Relaxed surfaces of CdBe5Se6 (P-4m2)

Miller indices refer to the conventional cell with roughly a = 3.7 Å, c = 32.6 Å. A slab's termination, or an adsorbate's site, needn't be the most stable one. Unless it was free, the lattice is the bulk crystal's, which may come from another functional.

A (100) slab (30 Be, 6 Cd and 36 Se atoms), relaxed in r2SCAN with the first 24 atoms held:
72
Lattice="3.7266 0 0 0 32.5954 0 0 0 23.6964" pbc="T T F"
Se 0 0 10.917
Cd 1.863 1.806 10.917
Se 0 6.147 10.917
Be 1.863 7.416 10.917
Se 0 11.222 10.917
Be 1.863 12.491 10.917
Se 0 16.298 10.917
Be 1.863 17.567 10.917
Se 0 21.373 10.917
Be 1.863 22.642 10.917
Se 0 26.449 10.917
Be 1.863 27.725 10.917
Se 1.863 3.632 12.78
Be 0 4.87 12.78
Se 1.863 8.685 12.78
Be 0 9.954 12.78
Se 1.863 13.76 12.78
Be 0 15.029 12.78
Se 1.863 18.835 12.78
Be 0 20.104 12.78
Se 1.863 23.911 12.78
Be 0 25.179 12.78
Se 1.863 28.964 12.78
Cd 0 30.79 12.78
Se 0 32.464 6.592
Se 0 6.116 7.133
Se 0 11.168 7.145
Se 0 16.242 7.146
Se 0 21.322 7.148
Se 0 26.469 7.178
Cd 1.863 1.433 7.381
Be 1.863 7.09 7.673
Be 1.863 12.15 7.673
Be 1.863 17.225 7.674
Be 1.863 22.306 7.675
Be 1.863 27.468 7.713
Cd 0 30.979 8.737
Se 1.863 3.543 8.887
Be 0 4.844 8.968
Be 0 9.978 9.031
Be 0 15.05 9.03
Be 0 20.126 9.029
Be 0 25.217 9.02
Se 1.863 8.713 9.096
Se 1.863 13.782 9.091
Se 1.863 18.858 9.091
Se 1.863 23.945 9.085
Se 1.863 29.114 9.11
Se 0 6.134 14.63
Se 0 11.242 14.606
Se 0 16.32 14.605
Se 0 21.396 14.605
Se 0 26.485 14.602
Be 1.863 7.417 14.671
Be 1.863 12.51 14.667
Be 1.863 17.587 14.667
Be 1.863 22.665 14.67
Be 1.863 27.774 14.719
Se 0 0.041 14.816
Cd 1.863 1.928 14.927
Be 0 9.604 16.019
Be 0 14.686 16.022
Be 0 19.764 16.022
Be 0 24.849 16.011
Be 0 4.587 16.172
Cd 0 30.47 16.193
Se 1.863 8.622 16.548
Se 1.863 13.704 16.55
Se 1.863 18.781 16.55
Se 1.863 23.864 16.545
Se 1.863 28.809 16.668
Se 1.863 3.702 16.882

A (001) slab (20 Be, 4 Cd and 24 Se atoms), relaxed in r2SCAN:
48
Lattice="5.2702 0 0 0 5.2702 0 0 0 46.9754" pbc="T T F"
Se 0 0 7.04
Cd 1.097 1.097 8.991
Cd 4.173 4.173 8.991
Se 2.635 0 10.816
Se 0 2.635 10.816
Be 3.945 1.326 12.06
Be 1.326 3.945 12.06
Se 0 0 13.33
Se 2.635 2.635 13.34
Be 1.315 1.315 14.605
Be 3.955 3.955 14.605
Se 2.635 0 15.874
Se 0 2.635 15.874
Be 3.952 1.318 17.143
Be 1.318 3.952 17.143
Se 0 0 18.411
Se 2.635 2.635 18.412
Be 1.318 1.318 19.681
Be 3.953 3.953 19.681
Se 2.635 0 20.95
Se 0 2.635 20.95
Be 3.953 1.318 22.219
Be 1.318 3.953 22.219
Se 0 0 23.488
Se 2.635 2.635 23.488
Be 1.318 1.318 24.757
Be 3.953 3.953 24.757
Se 2.635 0 26.026
Se 0 2.635 26.026
Be 3.953 1.318 27.295
Be 1.318 3.953 27.295
Se 0 0 28.564
Se 2.635 2.635 28.564
Be 1.317 1.317 29.833
Be 3.953 3.953 29.833
Se 2.635 0 31.102
Se 0 2.635 31.102
Be 3.95 1.32 32.371
Be 1.32 3.95 32.371
Se 0 0 33.635
Se 2.635 2.635 33.645
Be 1.31 1.31 34.915
Be 3.961 3.961 34.915
Se 2.635 0 36.16
Se 0 2.635 36.16
Cd 3.732 1.538 37.985
Cd 1.538 3.732 37.985
Se 2.635 2.635 39.935

A (201) slab (60 Be, 12 Cd and 72 Se atoms), relaxed in r2SCAN with the first 53 atoms held:
144
Lattice="3.7266 0 0 0 65.2972 0 0 0 25.4373" pbc="T T F"
Se 0 32.33 10.703
Cd 1.863 34.132 10.806
Se 1.863 3.307 10.911
Be 0 4.543 10.981
Se 0 38.466 11.054
Be 1.863 39.734 11.127
Se 1.863 8.352 11.199
Be 0 9.618 11.271
Se 0 43.534 11.344
Be 1.863 44.8 11.416
Se 1.863 13.419 11.489
Be 0 14.685 11.561
Se 0 48.601 11.633
Be 1.863 49.867 11.706
Se 1.863 18.486 11.778
Be 0 19.752 11.851
Se 0 53.668 11.923
Be 1.863 54.935 11.995
Se 1.863 23.553 12.068
Be 0 24.819 12.14
Se 0 58.735 12.213
Be 1.863 60.01 12.286
Se 1.863 28.598 12.356
Cd 0 30.42 12.46
Se 0 64.872 12.564
Cd 1.863 1.377 12.667
Se 1.863 35.849 12.771
Be 0 37.086 12.841
Se 0 5.711 12.914
Be 1.863 6.979 12.987
Se 1.863 40.894 13.059
Be 0 42.161 13.132
Se 0 10.779 13.204
Be 1.863 12.045 13.276
Se 1.863 45.961 13.349
Be 0 47.228 13.421
Se 0 15.846 13.494
Be 1.863 17.113 13.566
Se 1.863 51.028 13.638
Be 0 52.295 13.711
Se 0 20.913 13.783
Be 1.863 22.18 13.856
Se 1.863 56.095 13.928
Be 0 57.361 14
Se 0 25.98 14.073
Be 1.863 27.255 14.146
Se 1.863 61.14 14.216
Cd 0 62.963 14.321
Se 0 32.117 14.424
Cd 1.863 33.92 14.527
Se 1.863 3.094 14.631
Be 0 4.331 14.702
Se 0 38.253 14.775
Se 1.863 3.631 6.842
Se 0 38.559 7.327
Se 1.863 8.501 7.436
Be 0 4.435 7.584
Se 0 43.685 7.581
Se 1.863 13.577 7.722
Be 1.863 39.468 7.908
Se 0 48.76 7.867
Be 0 9.442 8.016
Se 1.863 18.647 8.011
Be 1.863 44.625 8.161
Se 0 53.835 8.159
Be 0 14.524 8.303
Se 1.863 23.724 8.307
Se 0 65.147 8.291
Be 1.863 49.707 8.448
Se 1.863 28.703 8.479
Se 0 59.003 8.505
Cd 1.863 1.646 8.636
Be 0 19.596 8.592
Be 1.863 54.787 8.739
Be 0 24.677 8.894
Se 1.863 35.854 8.869
Be 0 37.06 9.029
Cd 0 30.331 9.078
Be 1.863 59.975 9.108
Se 0 5.914 9.221
Be 1.863 7.176 9.234
Se 1.863 41.105 9.375
Be 0 42.357 9.378
Se 0 11.007 9.522
Be 1.863 12.271 9.531
Se 1.863 46.19 9.668
Be 0 47.453 9.675
Se 0 16.078 9.812
Be 1.863 17.344 9.82
Se 1.863 51.261 9.957
Be 0 52.527 9.963
Se 0 21.147 10.102
Be 1.863 22.415 10.106
Se 1.863 56.344 10.242
Be 0 57.621 10.236
Cd 0 63.451 10.184
Be 1.863 27.528 10.341
Se 0 26.232 10.395
Se 1.863 61.542 10.593
Se 1.863 8.167 14.889
Be 1.863 39.576 14.876
Be 0 9.431 15.017
Se 0 43.353 15.034
Se 1.863 13.233 15.174
Be 1.863 44.619 15.162
Be 0 14.493 15.306
Se 0 48.416 15.32
Be 1.863 49.675 15.45
Se 1.863 18.299 15.464
Be 0 19.558 15.595
Se 0 53.481 15.609
Be 1.863 54.738 15.737
Se 1.863 23.374 15.761
Be 0 24.635 15.888
Se 0 58.539 15.891
Se 1.863 28.518 16.048
Cd 1.863 0.994 16.071
Be 1.863 59.798 16.052
Be 1.863 6.454 16.195
Be 0 36.625 16.16
Be 0 41.655 16.354
Be 1.863 11.523 16.496
Cd 0 30.342 16.469
Be 0 46.708 16.643
Se 0 64.596 16.628
Se 0 5.429 16.66
Be 1.863 16.586 16.785
Se 1.863 35.675 16.824
Se 1.863 40.632 16.834
Be 0 51.768 16.93
Se 0 10.513 16.97
Be 1.863 21.655 17.075
Se 1.863 45.698 17.117
Be 0 56.825 17.212
Se 0 15.578 17.258
Be 1.863 26.787 17.348
Se 1.863 50.761 17.403
Se 0 20.647 17.546
Se 1.863 55.824 17.694
Cd 0 62.274 17.746
Se 0 25.769 17.819
Cd 1.863 33.285 17.933
Se 1.863 60.625 18.126
Se 0 31.74 18.7

A (101) slab (30 Be, 6 Cd and 36 Se atoms), relaxed in r2SCAN with the first 26 atoms held:
72
Lattice="3.7266 0 0 0 32.8077 0 0 0 25.219" pbc="T T F"
Be 1.863 17.03 10.624
Se 1.863 2.973 10.892
Be 0 4.204 11.033
Se 0 20.811 11.056
Be 1.863 22.072 11.201
Se 1.863 7.994 11.466
Be 0 9.254 11.611
Se 0 25.854 11.633
Be 1.863 27.122 11.778
Se 1.863 13.036 12.043
Be 0 14.297 12.187
Se 0 31.961 12.331
Cd 1.863 0.947 12.536
Se 1.863 18.079 12.619
Be 0 19.339 12.764
Se 0 5.26 13.029
Be 1.863 6.522 13.174
Se 1.863 23.121 13.196
Be 0 24.381 13.34
Se 0 10.303 13.606
Be 1.863 11.564 13.75
Se 1.863 28.141 13.77
Cd 0 29.955 13.977
Se 0 15.346 14.182
Be 1.863 16.606 14.327
Se 1.863 2.55 14.595
Se 1.863 3.527 6.853
Se 0 21.101 7.359
Be 0 4.285 7.638
Se 1.863 8.36 7.72
Be 1.863 21.988 7.976
Se 0 26.328 7.953
Se 0 32.473 8.086
Se 1.863 13.425 8.3
Be 0 9.269 8.351
Cd 1.863 1.44 8.522
Be 1.863 27.253 8.603
Be 0 14.348 8.938
Se 1.863 18.358 8.935
Be 0 19.568 9.022
Se 0 5.674 9.356
Be 1.863 6.931 9.431
Se 1.863 23.557 9.522
Be 0 24.815 9.58
Se 0 10.743 9.947
Cd 0 30.661 9.874
Be 1.863 12.011 10.001
Se 1.863 28.746 10.179
Se 0 15.766 10.57
Se 0 20.454 14.742
Be 0 3.834 14.783
Be 1.863 21.737 14.934
Se 1.863 7.607 15.142
Be 0 8.856 15.331
Se 0 25.461 15.298
Be 1.863 26.713 15.528
Se 1.863 12.642 15.727
Cd 1.863 0.378 15.917
Be 0 13.878 15.891
Be 0 18.767 15.982
Be 1.863 5.838 16.369
Se 1.863 17.736 16.413
Se 0 31.463 16.379
Be 0 23.703 16.533
Se 0 4.8 16.794
Be 1.863 10.849 16.942
Se 1.863 22.66 16.965
Se 0 9.826 17.358
Cd 0 29.08 17.35
Be 1.863 15.862 17.532
Se 1.863 27.412 17.648
Se 0 14.868 17.935

A (100) slab (60 Be, 12 Cd and 72 Se atoms), relaxed in r2SCAN with the first 72 atoms held:
144
Lattice="3.7266 0 0 0 65.1908 0 0 0 25.5597" pbc="T T F"
Se 1.863 3.632 10.917
Be 0 4.87 10.917
Se 1.863 8.685 10.917
Be 0 9.954 10.917
Se 1.863 13.76 10.917
Be 0 15.029 10.917
Se 1.863 18.835 10.917
Be 0 20.104 10.917
Se 1.863 23.911 10.917
Be 0 25.179 10.917
Se 1.863 28.964 10.917
Cd 0 30.79 10.917
Se 1.863 36.227 10.917
Be 0 37.466 10.917
Se 1.863 41.28 10.917
Be 0 42.549 10.917
Se 1.863 46.355 10.917
Be 0 47.624 10.917
Se 1.863 51.431 10.917
Be 0 52.7 10.917
Se 1.863 56.506 10.917
Be 0 57.774 10.917
Se 1.863 61.559 10.917
Cd 0 63.385 10.917
Se 0 0 12.78
Cd 1.863 1.806 12.78
Se 0 6.147 12.78
Be 1.863 7.416 12.78
Se 0 11.222 12.78
Be 1.863 12.491 12.78
Se 0 16.298 12.78
Be 1.863 17.567 12.78
Se 0 21.373 12.78
Be 1.863 22.642 12.78
Se 0 26.449 12.78
Be 1.863 27.725 12.78
Se 0 32.595 12.78
Cd 1.863 34.401 12.78
Se 0 38.742 12.78
Be 1.863 40.012 12.78
Se 0 43.818 12.78
Be 1.863 45.087 12.78
Se 0 48.893 12.78
Be 1.863 50.162 12.78
Se 0 53.968 12.78
Be 1.863 55.237 12.78
Se 0 59.044 12.78
Be 1.863 60.321 12.78
Se 1.863 3.632 14.643
Be 0 4.87 14.643
Se 1.863 8.685 14.643
Be 0 9.954 14.643
Se 1.863 13.76 14.643
Be 0 15.029 14.643
Se 1.863 18.835 14.643
Be 0 20.104 14.643
Se 1.863 23.911 14.643
Be 0 25.179 14.643
Se 1.863 28.964 14.643
Cd 0 30.79 14.643
Se 1.863 36.227 14.643
Be 0 37.466 14.643
Se 1.863 41.28 14.643
Be 0 42.549 14.643
Se 1.863 46.355 14.643
Be 0 47.624 14.643
Se 1.863 51.431 14.643
Be 0 52.7 14.643
Se 1.863 56.506 14.643
Be 0 57.774 14.643
Se 1.863 61.559 14.643
Cd 0 63.385 14.643
Se 1.863 3.55 6.961
Se 1.863 28.667 6.982
Se 1.863 13.703 7.147
Se 1.863 18.78 7.145
Se 1.863 23.854 7.145
Se 1.863 8.614 7.154
Cd 0 30.306 7.437
Be 0 4.434 7.618
Be 0 9.586 7.681
Be 0 14.681 7.674
Be 0 19.758 7.672
Be 0 24.828 7.68
Se 0 32.548 8.712
Cd 1.863 1.644 8.849
Se 0 65.002 8.818
Be 1.863 7.38 9.018
Be 1.863 12.5 9.028
Be 1.863 17.582 9.029
Be 1.863 22.657 9.032
Be 1.863 27.726 8.994
Se 0 38.646 9.009
Se 0 43.729 9.008
Se 0 48.805 9.009
Se 0 53.881 9.009
Se 0 58.944 9.002
Se 0 6.112 9.064
Se 0 11.239 9.089
Se 0 16.319 9.09
Se 0 21.394 9.089
Se 0 26.462 9.099
Cd 1.863 34.256 9.279
Be 1.863 39.644 9.521
Be 1.863 44.713 9.516
Be 1.863 49.787 9.515
Be 1.863 54.863 9.514
Be 1.863 59.935 9.501
Be 1.863 7.048 16.038
Be 1.863 12.118 16.044
Be 1.863 17.192 16.045
Be 1.863 22.267 16.046
Be 1.863 27.339 16.059
Cd 1.863 1.661 16.281
Se 0 38.708 16.496
Be 1.863 39.975 16.542
Se 0 43.834 16.471
Be 1.863 45.096 16.531
Se 0 48.914 16.47
Be 1.863 50.177 16.53
Se 0 53.99 16.47
Be 1.863 55.253 16.528
Se 0 59.058 16.461
Se 0 6.051 16.551
Se 0 11.133 16.551
Se 0 16.21 16.551
Se 0 21.285 16.551
Se 0 26.349 16.557
Be 1.863 60.322 16.566
Se 0 32.407 16.742
Cd 1.863 34.239 16.711
Se 0 65.143 16.848
Be 0 37.029 17.942
Be 0 42.182 17.879
Be 0 47.276 17.886
Be 0 52.354 17.887
Be 0 57.423 17.88
Cd 0 62.902 18.122
Se 1.863 41.209 18.406
Se 1.863 46.298 18.413
Se 1.863 51.375 18.415
Se 1.863 56.45 18.415
Se 1.863 36.145 18.599
Se 1.863 61.263 18.578
